Relaxed structures: C2/c CaGa4O7(100) on C2/m Ga2O3(100)

1 cell of CaGa4O7(100) on 3 of Ga2O3(100), with [001] along [001]; the film is strained by +3.4% and +0.0% in the plane and −1.3% along its normal. The learned potential PET-MAD placed the film on the substrate, for up to three pairs of terminations. DFT then relaxed up to 6 Å on each side of the interface, with the rest of the substrate held and the rest of the film rigid, and the same atoms of each slab alone.

The interface (6 Ca, 72 Ga and 114 O atoms), relaxed in r2SCAN+rVV10:
192
Lattice="0 5.807 0 -9.119 0 0 0 0 53.76" pbc="T T F"
O -7.601 1.219 6.576
O -4.562 1.219 6.576
O -1.522 1.219 6.576
O -7.599 4.522 6.595
O -4.56 4.522 6.595
O -1.52 4.522 6.595
Ga -6.081 5.777 6.853
Ga -3.042 5.777 6.853
Ga -0.002 5.777 6.853
Ga -7.6 2.866 7.454
Ga -4.56 2.866 7.454
Ga -1.52 2.866 7.454
O -6.08 2.854 8.516
O -3.04 2.854 8.516
O -0.001 2.854 8.516
O -6.079 5.8 8.744
O -3.04 5.8 8.744
O 0 5.8 8.744
Ga -7.599 5.769 9.758
Ga -4.559 5.769 9.758
Ga -1.52 5.769 9.758
Ga -6.081 2.958 10.464
Ga -3.042 2.958 10.464
Ga -0.002 2.958 10.464
O -7.601 4.153 10.599
O -4.561 4.153 10.599
O -1.522 4.153 10.599
O -7.6 1.573 10.669
O -4.561 1.573 10.669
O -1.521 1.573 10.669
O -6.079 2.749 12.488
O -3.04 2.749 12.488
O 0 2.749 12.488
O -6.079 0.141 12.576
O -3.04 0.141 12.576
O 0 0.141 12.576
Ga -7.599 1.353 12.656
Ga -4.559 1.353 12.656
Ga -1.52 1.353 12.656
Ga -6.079 4.341 13.464
Ga -3.04 4.341 13.464
Ga 0 4.341 13.464
O -7.599 4.299 14.502
O -4.559 4.299 14.502
O -1.52 4.299 14.502
O -7.599 1.485 14.586
O -4.559 1.485 14.586
O -1.52 1.485 14.586
Ga -6.079 1.442 15.625
Ga -3.04 1.442 15.625
Ga 0 1.442 15.625
Ga -7.599 4.431 16.433
Ga -4.559 4.431 16.433
Ga -1.52 4.431 16.433
O -6.079 5.643 16.513
O -3.04 5.643 16.513
O 0 5.643 16.513
O -6.079 3.035 16.601
O -3.04 3.035 16.601
O 0 3.035 16.601
O -7.599 4.206 18.429
O -4.559 4.206 18.429
O -1.52 4.206 18.429
O -7.599 1.599 18.517
O -4.559 1.599 18.517
O -1.52 1.599 18.517
Ga -6.079 2.811 18.597
Ga -3.04 2.811 18.597
Ga 0 2.811 18.597
Ga -7.599 5.799 19.405
Ga -4.559 5.799 19.405
Ga -1.52 5.799 19.405
O -6.079 5.756 20.444
O -3.04 5.756 20.444
O 0 5.756 20.444
O -6.079 2.943 20.528
O -3.04 2.943 20.528
O 0 2.943 20.528
Ga -7.599 2.9 21.566
Ga -4.559 2.9 21.566
Ga -1.52 2.9 21.566
Ga -6.079 0.081 22.374
Ga -3.04 0.081 22.374
Ga 0 0.081 22.374
O -7.599 1.293 22.454
O -4.559 1.293 22.454
O -1.52 1.293 22.454
O -7.599 4.492 22.542
O -4.559 4.492 22.542
O -1.52 4.492 22.542
O -3.035 3.057 24.418
O -9.117 5.669 24.383
O -6.082 5.66 24.362
O -3.035 5.662 24.361
O -9.111 3.046 24.477
O -6.085 3.063 24.451
Ga -7.606 4.268 24.541
Ga -4.555 4.259 24.513
Ga -1.512 4.256 24.53
Ga -6.09 1.45 25.315
Ga -3.024 1.458 25.306
Ga -9.111 1.444 25.391
O -4.555 1.42 26.326
O -7.567 1.395 26.397
O -1.542 1.461 26.378
O -4.549 4.368 26.432
O -7.601 4.378 26.481
O -1.535 4.388 26.454
Ga -6.066 4.266 27.454
Ga -0.025 4.376 27.514
Ga -3.043 4.468 27.469
Ga -4.583 1.458 28.227
O -9.098 0.195 28.329
Ga -1.484 1.399 28.34
O -6.084 2.658 28.341
O -3.033 0.246 28.401
Ga -7.66 1.529 28.361
O -0.053 2.752 28.358
O -3.126 2.86 28.451
O -5.843 5.759 28.571
O -7.832 1.463 30.272
O -4.598 1.492 30.446
Ga -3.217 2.773 30.364
Ga -5.193 5.523 30.392
O -1.667 1.769 30.475
O -0.582 4.43 30.464
Ga -0.041 2.717 30.831
O -3.829 4.372 30.935
Ga -8.325 5.561 30.961
O -6.658 4.794 31.128
Ca -2.194 5.692 32.122
Ca -6.067 2.892 32.295
O -0.02 0.205 32.536
O -8.344 2.949 32.47
O -3.582 1.376 33.595
O -1.914 3.928 33.629
O -6.378 1.093 33.754
O -4.774 4.25 33.782
Ga -0.168 3.502 33.917
Ga -8.116 0.622 33.96
Ga -4.876 0.212 34.311
Ga -3.405 3.1 34.296
O -0.074 1.86 34.833
O -8.204 4.737 34.802
O -4.641 0.159 36.197
O -3.568 3.052 36.186
Ga -0.31 1.655 36.64
Ga -7.901 4.549 36.627
Ga -3.526 1.39 37.08
Ga -4.678 4.285 37.07
O -8.085 0.492 37.192
O -1.819 0.799 37.214
O -0.14 3.41 37.196
O -6.385 3.698 37.192
Ca -6.772 1.827 38.598
O -4.445 1.848 38.602
O -3.773 4.71 38.608
Ca -1.442 4.735 38.61
O -0.134 0.259 40.022
O -1.831 2.861 40.012
O -8.075 3.149 40.015
O -6.399 5.76 39.992
Ga -3.539 2.28 40.137
Ga -4.691 5.175 40.128
Ga -0.316 2.011 40.581
Ga -7.906 4.904 40.571
O -3.579 0.599 41.012
O -4.646 3.511 41.025
O -0.082 1.898 42.446
O -8.127 4.791 42.434
Ga -3.367 0.532 42.884
Ga -4.841 3.441 42.895
Ga -0.122 0.191 43.346
Ga -8.079 3.096 43.354
O -3.494 2.286 43.485
O -6.334 2.59 43.497
O -4.71 5.193 43.497
O -1.869 5.491 43.479
O -8.364 0.874 44.767
O -8.955 3.786 44.773
Ca -6.17 0.71 44.877
Ca -2.029 3.605 44.856
O -1.742 1.724 46.256
O -4.669 1.938 46.347
O -6.448 4.63 46.268
O -3.519 4.841 46.338
Ga -3.222 0.812 46.45
Ga -9.098 1.032 46.502
Ga -4.966 3.716 46.45
Ga -8.213 3.937 46.507
O -7.968 2.277 47.155
O -0.211 5.185 47.171

The strained slab of C2/c CaGa4O7(100) alone (6 Ca, 24 Ga and 42 O atoms), relaxed in r2SCAN+rVV10:
72
Lattice="0 5.807 0 -9.119 0 0 0 0 30.24" pbc="T T F"
O -7.973 1.404 6.563
O -0.231 4.309 6.569
Ga -9.1 2.65 7.224
Ga -8.22 5.555 7.226
Ga -3.218 2.893 7.325
Ga -4.984 5.797 7.327
O -4.675 1.768 7.37
O -3.53 4.67 7.371
O -1.746 1.957 7.463
O -6.456 4.862 7.468
Ca -2.03 0.073 8.845
Ca -6.17 2.979 8.853
O -8.358 2.817 8.952
O -8.96 5.726 8.954
O -6.332 1.088 10.216
O -3.5 1.391 10.199
O -1.867 3.989 10.206
O -4.7 4.296 10.208
Ga -8.083 0.599 10.377
Ga -0.118 3.499 10.374
Ga -4.84 0.241 10.826
Ga -3.357 3.14 10.817
O -0.072 1.808 11.292
O -8.125 4.708 11.283
O -4.632 0.162 12.69
O -3.558 3.055 12.679
Ga -0.301 1.658 13.133
Ga -7.892 4.552 13.12
Ga -3.517 1.393 13.573
Ga -4.669 4.288 13.563
O -8.076 0.495 13.685
O -1.81 0.802 13.707
O -0.131 3.413 13.688
O -6.375 3.701 13.684
Ca -6.763 1.83 15.091
O -4.436 1.851 15.095
O -3.764 4.713 15.101
Ca -1.433 4.738 15.103
O -0.125 0.262 16.515
O -1.822 2.864 16.505
O -8.066 3.152 16.508
O -6.39 5.763 16.484
Ga -3.53 2.282 16.63
Ga -4.681 5.177 16.621
Ga -0.306 2.014 17.074
Ga -7.897 4.907 17.064
O -3.57 0.602 17.505
O -4.637 3.514 17.518
O -0.072 1.901 18.938
O -8.118 4.794 18.927
Ga -3.358 0.535 19.377
Ga -4.831 3.444 19.388
Ga -0.113 0.194 19.839
Ga -8.07 3.099 19.847
O -3.484 2.289 19.978
O -6.324 2.593 19.99
O -4.701 5.196 19.99
O -1.859 5.494 19.972
O -8.355 0.877 21.26
Ca -2.019 3.608 21.349
O -8.945 3.789 21.266
Ca -6.161 0.713 21.37
O -1.733 1.727 22.749
O -4.659 1.941 22.84
O -6.438 4.633 22.76
O -3.509 4.844 22.83
Ga -3.213 0.815 22.943
Ga -4.957 3.719 22.943
Ga -9.089 1.035 22.995
Ga -8.204 3.94 22.999
O -7.958 2.28 23.648
O -0.202 5.188 23.664

The interface (6 Ca, 72 Ga and 114 O atoms), relaxed in r2SCAN+rVV10:
192
Lattice="0 5.807 0 -9.119 0 0 0 0 56" pbc="T T F"
O -7.601 1.219 7.545
O -4.562 1.219 7.545
O -1.522 1.219 7.545
O -7.599 4.522 7.563
O -4.56 4.522 7.563
O -1.52 4.522 7.563
Ga -6.081 5.777 7.822
Ga -3.042 5.777 7.822
Ga -0.002 5.777 7.822
Ga -7.6 2.866 8.423
Ga -4.56 2.866 8.423
Ga -1.52 2.866 8.423
O -6.08 2.854 9.485
O -3.04 2.854 9.485
O -0.001 2.854 9.485
O -6.079 5.8 9.713
O -3.04 5.8 9.713
O 0 5.8 9.713
Ga -7.599 5.769 10.727
Ga -4.559 5.769 10.727
Ga -1.52 5.769 10.727
Ga -6.081 2.958 11.433
Ga -3.042 2.958 11.433
Ga -0.002 2.958 11.433
O -7.6 1.573 11.638
O -4.561 1.573 11.638
O -1.521 1.573 11.638
O -7.601 4.153 11.568
O -4.561 4.153 11.568
O -1.522 4.153 11.568
O -6.079 0.141 13.545
O -3.04 0.141 13.545
O 0 0.141 13.545
O -6.079 2.749 13.457
O -3.04 2.749 13.457
O 0 2.749 13.457
Ga -7.599 1.353 13.625
Ga -4.559 1.353 13.625
Ga -1.52 1.353 13.625
Ga -6.079 4.341 14.432
Ga -3.04 4.341 14.432
Ga 0 4.341 14.432
O -7.599 4.299 15.471
O -4.559 4.299 15.471
O -1.52 4.299 15.471
O -7.599 1.485 15.555
O -4.559 1.485 15.555
O -1.52 1.485 15.555
Ga -6.079 1.442 16.594
Ga -3.04 1.442 16.594
Ga 0 1.442 16.594
Ga -7.599 4.431 17.401
Ga -4.559 4.431 17.401
Ga -1.52 4.431 17.401
O -6.079 5.643 17.481
O -3.04 5.643 17.481
O 0 5.643 17.481
O -6.079 3.035 17.569
O -3.04 3.035 17.569
O 0 3.035 17.569
O -7.599 4.206 19.398
O -4.559 4.206 19.398
O -1.52 4.206 19.398
O -7.599 1.599 19.486
O -4.559 1.599 19.486
O -1.52 1.599 19.486
Ga -6.079 2.811 19.566
Ga -3.04 2.811 19.566
Ga 0 2.811 19.566
Ga -7.599 5.799 20.374
Ga -4.559 5.799 20.374
Ga -1.52 5.799 20.374
O -6.079 5.756 21.413
O -3.04 5.756 21.413
O 0 5.756 21.413
O -6.079 2.943 21.496
O -3.04 2.943 21.496
O 0 2.943 21.496
Ga -7.599 2.9 22.535
Ga -4.559 2.9 22.535
Ga -1.52 2.9 22.535
Ga -6.079 0.081 23.343
Ga -3.04 0.081 23.343
Ga 0 0.081 23.343
O -7.599 1.293 23.423
O -4.559 1.293 23.423
O -1.52 1.293 23.423
O -7.599 4.492 23.511
O -4.559 4.492 23.511
O -1.52 4.492 23.511
O -9.104 5.66 25.323
O -3.05 5.667 25.325
O -9.107 3.082 25.408
O -3.048 3.068 25.39
O -6.08 5.675 25.352
O -6.081 3.067 25.451
Ga -7.59 4.282 25.524
Ga -4.56 4.275 25.517
Ga -1.527 4.269 25.493
Ga -9.09 1.461 26.231
Ga -6.061 1.458 26.334
Ga -3.071 1.464 26.26
O -1.508 1.404 27.222
O -7.614 1.42 27.328
O -4.541 1.447 27.354
O -4.543 4.406 27.448
O -1.536 4.396 27.408
O -7.608 4.399 27.48
Ga -0.041 4.327 28.464
Ga -6.053 4.411 28.508
Ga -3.031 4.394 28.502
Ga -1.545 1.493 29.076
Ga -7.525 1.522 29.227
Ga -4.524 1.514 29.333
O -2.973 2.75 29.319
O -6.047 0.212 29.395
O -0.037 2.705 29.353
O -6.061 2.804 29.421
O -0.18 0.065 29.515
O -2.99 0.187 29.455
O -7.767 1.257 31.072
O -4.274 1.459 31.33
O -4.614 4.57 31.496
Ga -0.118 0.117 31.557
Ga -3.245 5.755 31.803
O -1.633 5.071 31.918
Ca -6.13 0.227 32.214
Ga -8.022 2.722 32.181
Ga -4.771 2.963 32.253
O -8.075 4.582 32.443
O -0.373 1.721 32.756
O -6.385 2.454 32.96
O -3.676 0.343 33.796
O -3.99 3.272 33.907
Ga -7.874 4.51 34.416
Ga -0.36 1.605 34.591
O -6.266 5.365 34.664
Ga -4.507 4.817 34.804
Ga -3.447 1.834 34.902
O -8.149 2.834 35.081
O -0.004 5.676 35.082
O -1.791 2.29 35.426
O -4.431 1.43 36.399
Ca -6.758 1.451 36.395
Ca -1.428 4.35 36.407
O -3.759 4.375 36.405
O -8.062 0.129 37.812
O -1.817 0.417 37.809
O -0.121 3.019 37.819
O -6.385 3.325 37.789
Ga -3.526 0.999 37.934
Ga -4.677 3.911 37.925
Ga -0.302 1.267 38.378
Ga -7.892 4.181 38.368
O -3.565 2.679 38.809
O -4.633 5.574 38.822
O -0.068 1.38 40.242
O -8.113 4.294 40.231
Ga -3.328 2.797 40.672
Ga -4.856 5.691 40.685
Ga -8.072 0.149 41.125
Ga -0.105 3.061 41.115
O -3.512 1.047 41.237
O -1.812 3.648 41.237
O -4.686 3.936 41.24
O -6.365 0.741 41.259
O -8.991 5.498 42.647
Ca -2.199 5.519 42.643
O -8.319 2.636 42.653
Ca -5.988 2.611 42.655
O -1.834 1.702 43.701
O -4.674 1.223 44.06
Ga -0.185 2.264 44.144
O -3.581 4.204 44.06
Ga -8.15 5.109 44.228
O -6.434 4.495 44.288
Ga -3.309 2.424 44.448
Ga -4.873 5.333 44.755
O -8.435 0.944 45.086
O -0.136 3.873 45.119
O -3.127 2.331 46.273
O -6.15 1.785 46.649
O -4.517 5.296 46.724
Ga -7.87 1.175 46.845
Ga -0.219 4.103 47.033
Ga -4.472 1.378 47.173
Ga -3.275 3.878 47.385
O -7.957 5.284 47.439
O -1.77 4.743 47.638
O -8.508 2.626 47.72
Ca -6.409 3.723 47.785
O -4.376 2.815 48.435

The strained slab of C2/c CaGa4O7(100) alone (6 Ca, 24 Ga and 42 O atoms), relaxed in r2SCAN+rVV10:
72
Lattice="0 5.807 0 -9.119 0 0 0 0 32" pbc="T T F"
O -8.366 1.269 7.093
Ca -6.323 0.369 7.706
O -4.229 1.468 7.804
O -1.856 5.157 7.891
Ga -0.344 0.206 8.147
O -4.791 4.612 8.087
Ga -8.27 2.7 8.365
Ga -3.409 5.793 8.494
Ga -4.876 2.914 8.686
O -8.231 4.586 8.803
O -6.589 2.288 8.874
O -0.497 1.748 9.259
O -3.49 0.22 10.403
O -4.312 3.147 10.442
Ga -7.865 4.555 10.773
Ga -0.319 1.654 11.087
O -6.309 5.391 11.247
Ga -4.589 4.79 11.301
Ga -3.443 1.827 11.384
O -8.066 2.855 11.46
O -0.043 5.68 11.462
O -1.793 2.385 11.823
O -4.425 1.447 12.872
Ca -6.752 1.469 12.868
O -3.752 4.392 12.878
Ca -1.422 4.367 12.88
O -8.055 0.147 14.285
O -1.81 0.435 14.282
O -0.114 3.037 14.292
O -6.378 3.342 14.262
Ga -3.519 1.016 14.408
Ga -4.67 3.928 14.399
Ga -7.885 4.198 14.841
Ga -0.295 1.284 14.851
O -3.558 2.696 15.282
O -4.626 5.591 15.295
O -0.061 1.397 16.716
O -8.107 4.311 16.704
Ga -3.321 2.814 17.146
Ga -4.849 5.708 17.158
Ga -8.065 0.167 17.598
Ga -0.098 3.079 17.589
O -6.358 0.758 17.732
O -3.505 1.065 17.71
O -1.805 3.666 17.71
O -4.679 3.953 17.714
Ca -5.981 2.628 19.128
O -8.312 2.654 19.126
O -8.984 5.515 19.12
Ca -2.192 5.537 19.116
O -1.827 1.72 20.174
O -4.667 1.24 20.533
O -3.574 4.221 20.533
Ga -0.178 2.282 20.617
Ga -8.144 5.126 20.701
O -6.427 4.513 20.762
Ga -3.302 2.441 20.921
Ga -4.867 5.351 21.229
O -8.429 0.962 21.56
O -0.13 3.89 21.593
O -3.12 2.349 22.747
O -6.143 1.802 23.122
O -4.51 5.314 23.197
Ga -7.863 1.192 23.318
Ga -0.212 4.12 23.506
Ga -4.465 1.396 23.646
Ga -3.269 3.895 23.858
O -7.95 5.302 23.913
O -1.763 4.76 24.111
O -8.501 2.643 24.194
Ca -6.402 3.74 24.258
O -4.369 2.832 24.909

The interface (6 Ca, 72 Ga and 114 O atoms), relaxed in r2SCAN+rVV10:
192
Lattice="0 5.807 0 -9.119 0 0 0 0 56" pbc="T T F"
O -7.601 1.219 7.493
O -4.562 1.219 7.493
O -1.522 1.219 7.493
O -7.599 4.522 7.511
O -4.56 4.522 7.511
O -1.52 4.522 7.511
Ga -6.081 5.777 7.77
Ga -3.042 5.777 7.77
Ga -0.002 5.777 7.77
Ga -7.6 2.866 8.371
Ga -4.56 2.866 8.371
Ga -1.52 2.866 8.371
O -6.08 2.854 9.433
O -3.04 2.854 9.433
O -0.001 2.854 9.433
O -6.079 5.8 9.661
O -3.04 5.8 9.661
O 0 5.8 9.661
Ga -7.599 5.769 10.675
Ga -4.559 5.769 10.675
Ga -1.52 5.769 10.675
Ga -6.081 2.958 11.381
Ga -3.042 2.958 11.381
Ga -0.002 2.958 11.381
O -7.601 4.153 11.516
O -4.561 4.153 11.516
O -1.522 4.153 11.516
O -7.6 1.573 11.586
O -4.561 1.573 11.586
O -1.521 1.573 11.586
O -6.079 2.749 13.405
O -3.04 2.749 13.405
O 0 2.749 13.405
O -6.079 0.141 13.493
O -3.04 0.141 13.493
O 0 0.141 13.493
Ga -7.599 1.353 13.573
Ga -4.559 1.353 13.573
Ga -1.52 1.353 13.573
Ga -6.079 4.341 14.38
Ga -3.04 4.341 14.38
Ga 0 4.341 14.38
O -7.599 4.299 15.419
O -4.559 4.299 15.419
O -1.52 4.299 15.419
O -7.599 1.485 15.503
O -4.559 1.485 15.503
O -1.52 1.485 15.503
Ga -6.079 1.442 16.542
Ga -3.04 1.442 16.542
Ga 0 1.442 16.542
Ga -7.599 4.431 17.349
Ga -4.559 4.431 17.349
Ga -1.52 4.431 17.349
O -6.079 5.643 17.43
O -3.04 5.643 17.43
O 0 5.643 17.43
O -6.079 3.035 17.517
O -3.04 3.035 17.517
O 0 3.035 17.517
O -7.599 4.206 19.346
O -4.559 4.206 19.346
O -1.52 4.206 19.346
O -7.599 1.599 19.434
O -4.559 1.599 19.434
O -1.52 1.599 19.434
Ga -6.079 2.811 19.514
Ga -3.04 2.811 19.514
Ga 0 2.811 19.514
Ga -7.599 5.799 20.322
Ga -4.559 5.799 20.322
Ga -1.52 5.799 20.322
O -6.079 2.943 21.444
O -3.04 2.943 21.444
O 0 2.943 21.444
O -6.079 5.756 21.361
O -3.04 5.756 21.361
O 0 5.756 21.361
Ga -7.599 2.9 22.483
Ga -4.559 2.9 22.483
Ga -1.52 2.9 22.483
Ga -6.079 0.081 23.291
Ga -3.04 0.081 23.291
Ga 0 0.081 23.291
O -7.599 1.293 23.371
O -4.559 1.293 23.371
O -1.52 1.293 23.371
O -7.599 4.492 23.459
O -4.559 4.492 23.459
O -1.52 4.492 23.459
O -3.043 3.087 25.31
O -3.042 5.649 25.257
O -9.1 5.67 25.293
O -6.097 5.674 25.296
O -9.098 3.071 25.377
O -6.096 3.072 25.376
Ga -7.598 4.286 25.477
Ga -4.57 4.273 25.457
Ga -1.511 4.268 25.455
Ga -3.048 1.466 26.117
Ga -9.072 1.461 26.25
Ga -6.119 1.468 26.256
O -4.541 1.418 27.174
O -1.541 1.442 27.151
O -7.597 1.439 27.355
O -7.598 4.387 27.445
O -4.557 4.37 27.388
O -1.525 4.389 27.381
Ga -3.038 4.342 28.433
Ga -6.066 4.36 28.467
Ga -0.017 4.391 28.466
Ga -1.56 1.398 29.007
Ga -4.526 1.474 29.044
O -3.045 0.165 29.34
O -0.065 0.219 29.323
O -6 2.713 29.307
O -3.032 2.7 29.33
O -5.927 0.148 29.443
Ga -7.602 1.498 29.351
O -0.167 2.774 29.374
O -7.688 1.571 31.236
O -7.559 4.407 31.433
Ca -0.605 2.837 31.742
Ca -5.446 5.409 31.751
Ga -8.222 0.047 32.32
O -2.512 3.741 32.449
O -0.833 0.54 32.508
O -3.67 0.795 32.471
Ga -7.022 2.801 32.541
O -5.307 3.352 32.667
Ga -3.758 2.523 33.09
Ga -2.328 5.471 33.064
O -6.847 0.789 33.423
O -8.479 3.333 33.564
O -3.481 2.282 34.916
O -2.523 5.201 34.903
Ga -6.832 0.77 35.297
Ga -8.376 3.636 35.373
Ga -3.625 0.616 35.817
Ga -2.436 3.543 35.832
O -8.184 5.424 35.849
O -6.994 2.51 35.925
O -5.3 5.772 35.913
O -0.776 2.918 36.1
O -2.708 0.98 37.342
Ca -0.377 1.005 37.344
Ca -5.707 3.903 37.333
O -3.38 3.925 37.336
O -5.334 2.03 38.726
O -0.766 4.937 38.747
O -7.01 5.225 38.749
O -8.188 2.335 38.756
Ga -3.626 1.444 38.863
Ga -2.474 4.356 38.872
Ga -6.841 1.174 39.306
Ga -8.37 4.088 39.315
O -2.514 2.676 39.746
O -3.582 5.588 39.759
O -7.062 1.061 41.168
O -8.136 3.975 41.18
Ga -2.277 2.557 41.61
Ga -3.804 5.471 41.623
Ga -8.172 2.293 42.053
Ga -7.021 5.205 42.063
O -3.635 1.419 42.178
O -0.76 1.706 42.174
O -2.461 4.308 42.175
O -5.314 4.614 42.196
O -7.267 2.719 43.59
Ca -4.937 2.744 43.592
Ca -1.148 5.642 43.581
O -7.94 5.664 43.584
O -5.376 0.854 44.936
O -0.751 3.75 44.897
O -2.468 1.127 44.984
Ga -7.093 0.209 45.191
Ga -8.153 3.097 45.162
O -3.731 3.988 45.372
Ga -2.164 2.866 45.516
Ga -3.888 0.091 45.557
O -7.03 4.324 45.942
O -8.257 1.424 45.967
O -2.51 2.683 47.37
O -3.486 5.672 47.398
Ga -3.964 3.843 47.468
Ga -2.131 0.969 47.91
Ga -6.991 4.242 47.927
Ga -8.175 1.36 47.971
O -6.824 0.206 48.143
O -8.344 3.116 48.238
O -5.412 3.342 48.241
O -0.607 0.468 48.49

The strained slab of C2/c CaGa4O7(100) alone (6 Ca, 24 Ga and 42 O atoms), relaxed in r2SCAN+rVV10:
72
Lattice="0 5.807 0 -9.119 0 0 0 0 30.72" pbc="T T F"
O -7.992 1.801 6.722
O -7.216 4.701 6.724
Ca -0.912 2.446 7.526
Ca -5.181 5.347 7.533
Ga -8.024 0.205 7.694
Ga -7.187 3.107 7.702
O -3.382 0.877 7.943
O -2.714 3.779 7.938
O -0.665 0.323 8.148
O -5.43 3.229 8.169
Ga -3.884 2.494 8.664
Ga -2.207 5.397 8.655
O -6.664 0.568 8.923
O -8.552 3.467 8.927
O -3.528 2.255 10.46
O -2.554 5.157 10.451
Ga -6.843 0.754 10.753
Ga -8.366 3.658 10.757
O -7.014 2.511 11.348
O -8.195 5.416 11.35
Ga -3.653 0.58 11.359
Ga -2.43 3.491 11.362
O -0.76 2.863 11.48
O -5.326 5.765 11.465
Ca -5.704 3.893 12.841
O -3.377 3.915 12.844
O -2.705 0.969 12.851
Ca -0.374 0.995 12.853
O -5.331 2.019 14.234
O -8.186 2.325 14.265
O -0.763 4.927 14.255
O -7.008 5.215 14.258
Ga -3.623 1.434 14.371
Ga -2.471 4.346 14.38
Ga -6.838 1.163 14.814
Ga -8.367 4.078 14.823
O -2.511 2.666 15.255
O -3.579 5.578 15.268
O -7.06 1.05 16.677
O -8.133 3.965 16.688
Ga -2.274 2.547 17.118
Ga -3.802 5.46 17.131
Ga -8.17 2.283 17.561
Ga -7.018 5.195 17.571
O -3.632 1.409 17.686
O -0.758 1.696 17.682
O -2.458 4.297 17.683
O -5.311 4.604 17.705
O -7.265 2.708 19.099
Ca -4.934 2.734 19.101
Ca -1.145 5.632 19.089
O -7.937 5.654 19.093
O -5.373 0.844 20.445
O -0.748 3.74 20.405
O -2.465 1.116 20.492
Ga -7.09 0.199 20.699
Ga -8.151 3.087 20.671
O -3.728 3.978 20.88
Ga -2.162 2.856 21.024
Ga -3.885 0.081 21.065
O -8.254 1.414 21.475
O -7.028 4.314 21.451
O -2.507 2.672 22.879
O -3.483 5.662 22.906
Ga -3.961 3.833 22.976
Ga -2.128 0.959 23.419
Ga -6.988 4.232 23.435
Ga -8.172 1.349 23.479
O -6.821 0.196 23.652
O -8.341 3.106 23.746
O -5.409 3.332 23.75
O -0.604 0.458 23.998
